Relaxed structures: P63/mmc Mg(10-10) on Fd-3m TiW(100) [bcc (100)]

6 cells of Mg(10-10) on 5 of TiW(100), with [1-210] along [001]; the film is strained by +0.9% and +0.9% in the plane and −0.5% along its normal. The learned potential PET-MAD placed the film on the substrate, for up to three pairs of terminations. DFT then relaxed up to 6 Å on each side of the interface, with the rest of the substrate held and the rest of the film rigid, and the same atoms of each slab alone.

The interface (Mg60Ti40W40), relaxed in r2SCAN+rVV10:
140
Lattice="4.4839 4.4839 0 -13.4515 8.9677 0 0 0 38.4" pbc="T T F"
Ti -6.72 4.485 6.964
Ti -2.236 4.485 6.964
Ti 2.248 4.485 6.964
Ti -11.204 8.969 6.964
Ti -6.72 8.969 6.964
W -0.001 2.241 7.213
W -8.969 6.725 7.213
W -4.485 6.725 7.213
W -0.001 6.725 7.213
W -8.969 11.209 7.213
Ti -2.242 2.241 8.544
Ti 2.242 2.241 8.544
Ti -6.725 6.724 8.544
Ti -2.242 6.724 8.544
Ti -6.725 11.208 8.544
W -4.484 4.483 8.563
W 0 4.483 8.563
W 4.484 4.483 8.563
W -8.967 8.966 8.563
W -4.484 8.966 8.563
Ti -0.003 2.242 10.134
Ti -8.97 6.726 10.134
Ti -4.487 6.726 10.134
Ti -0.003 6.726 10.134
Ti -8.97 11.21 10.134
W -6.726 4.483 10.173
W -2.242 4.483 10.173
W 2.242 4.483 10.173
W -11.21 8.967 10.173
W -6.726 8.967 10.173
Ti 0 0 11.741
W -2.242 2.242 11.741
W 2.242 2.242 11.741
Ti -4.484 4.484 11.741
Ti 0 4.484 11.741
W -6.726 6.726 11.741
W -2.242 6.726 11.741
Ti -8.968 8.968 11.741
Ti -4.484 8.968 11.741
W -6.726 11.21 11.741
W 0.009 2.235 13.333
Ti -2.234 4.476 13.305
Ti 2.256 4.475 13.341
W -8.973 6.73 13.293
W -4.478 6.722 13.305
W 0.01 6.72 13.307
Ti -11.228 8.983 13.335
Ti -6.727 8.973 13.295
Ti -2.236 8.962 13.3
W -8.98 11.221 13.328
Ti -2.199 2.204 14.947
W -4.513 4.505 14.902
W 0.033 4.462 14.919
Ti -6.69 6.681 14.908
Ti -2.262 6.761 14.918
W -4.443 8.931 14.894
W -8.994 8.992 14.9
Ti -6.765 11.247 14.926
W -0.004 0.006 14.996
Ti 2.237 2.247 15.01
W -2.263 4.508 16.384
Ti -8.944 6.699 16.368
Ti -0.014 6.748 16.411
W -6.694 8.939 16.362
W -2.229 8.955 16.539
Ti -0.009 2.288 16.636
W 2.213 4.502 16.583
Ti -4.47 6.713 16.605
W -11.179 8.955 16.558
Ti -8.961 11.168 16.608
W -2.392 2.452 17.941
W -6.765 6.781 17.903
W -6.571 11.027 17.884
W -2.191 6.624 17.958
Ti -8.701 8.693 18.023
Ti -4.597 9.123 18.014
W -11.201 11.205 17.987
Ti -8.954 13.441 18.03
Ti -4.341 4.337 18.091
Ti -0.268 4.748 18.092
Mg -0.174 2.416 19.74
Mg 2.077 4.68 19.722
Mg -10.993 8.739 19.695
Mg -8.746 10.988 19.702
Mg -6.744 4.5 19.786
Mg -4.507 6.749 19.793
Mg -8.852 6.631 20.191
Mg -6.618 8.863 20.216
Mg -0.103 6.817 20.305
Mg -2.344 4.593 20.361
Mg -11.155 11.161 21.14
Mg -8.909 13.395 21.213
Mg -9.091 9.092 22.34
Mg -1.856 1.863 22.411
Mg 0.373 4.121 22.368
Mg -5.278 5.281 22.383
Mg -3.062 7.547 22.4
Mg -6.852 11.338 22.374
Mg -8.337 6.099 23.323
Mg -6.102 8.342 23.334
Mg -2.425 4.676 23.51
Mg -0.188 6.914 23.496
Mg -12.103 9.882 23.604
Mg -9.882 12.109 23.605
Mg -0.536 2.781 25.266
Mg 1.706 5.023 25.266
Mg -4.272 6.517 25.266
Mg -10.251 8.012 25.266
Mg -2.031 8.759 25.266
Mg -8.009 10.254 25.266
Mg -3.525 3.528 26.169
Mg -1.283 5.77 26.169
Mg -7.262 7.265 26.169
Mg -5.02 9.507 26.169
Mg -10.998 11.001 26.169
Mg -8.756 13.243 26.169
Mg -1.655 1.66 28.024
Mg 0.587 3.902 28.024
Mg -5.391 5.397 28.024
Mg -3.149 7.639 28.024
Mg -9.128 9.133 28.024
Mg -6.886 11.375 28.024
Mg -2.404 4.647 28.85
Mg -8.382 6.142 28.85
Mg -0.162 6.889 28.85
Mg -6.14 8.384 28.85
Mg -12.119 9.879 28.85
Mg -9.877 12.12 28.85
Mg -0.533 2.776 30.792
Mg 1.709 5.018 30.792
Mg -4.269 6.513 30.792
Mg -10.247 8.007 30.792
Mg -2.027 8.755 30.792
Mg -8.006 10.249 30.792
Mg -3.521 3.523 31.517
Mg -1.279 5.765 31.517
Mg -7.257 7.26 31.517
Mg -5.015 9.502 31.517
Mg -10.994 10.996 31.517
Mg -8.752 13.238 31.517

The strained slab of P63/mmc Mg(10-10) alone (Mg60), relaxed in r2SCAN+rVV10:
60
Lattice="4.4839 4.4839 0 -13.4515 8.9677 0 0 0 25.6" pbc="T T F"
Mg -0.491 2.744 7.004
Mg 1.752 4.986 7.004
Mg -4.229 6.478 7.005
Mg -10.208 7.972 7.015
Mg -1.989 8.722 7.013
Mg -7.968 10.217 7.004
Mg -3.481 3.491 7.721
Mg -1.238 5.731 7.72
Mg -7.215 7.229 7.722
Mg -4.976 9.473 7.721
Mg -10.953 10.963 7.721
Mg -8.714 13.206 7.72
Mg -1.611 1.623 9.67
Mg 0.63 3.863 9.67
Mg -5.348 5.359 9.667
Mg -3.105 7.601 9.668
Mg -9.082 9.097 9.673
Mg -6.842 11.336 9.669
Mg -2.358 4.614 10.488
Mg -8.337 6.109 10.488
Mg -0.116 6.854 10.487
Mg -6.094 8.349 10.488
Mg -12.073 9.842 10.486
Mg -9.831 12.085 10.487
Mg -0.493 2.743 12.345
Mg 1.749 4.985 12.345
Mg -4.23 6.48 12.345
Mg -10.208 7.974 12.345
Mg -1.988 8.722 12.345
Mg -7.966 10.216 12.345
Mg -3.482 3.491 13.247
Mg -1.241 5.732 13.247
Mg -7.219 7.227 13.247
Mg -4.977 9.469 13.247
Mg -10.956 10.964 13.247
Mg -8.714 13.206 13.247
Mg -1.612 1.623 15.103
Mg 0.63 3.865 15.103
Mg -5.349 5.359 15.103
Mg -3.107 7.601 15.103
Mg -9.085 9.096 15.103
Mg -6.843 11.338 15.103
Mg -2.361 4.61 15.929
Mg -8.339 6.104 15.929
Mg -0.119 6.852 15.929
Mg -6.098 8.346 15.929
Mg -12.076 9.841 15.929
Mg -9.834 12.083 15.929
Mg -0.49 2.738 17.871
Mg 1.752 4.98 17.871
Mg -4.226 6.475 17.871
Mg -10.205 7.97 17.871
Mg -1.984 8.717 17.871
Mg -7.963 10.211 17.871
Mg -3.478 3.486 18.596
Mg -1.236 5.728 18.596
Mg -7.215 7.222 18.596
Mg -4.973 9.464 18.596
Mg -10.951 10.959 18.596
Mg -8.709 13.201 18.596
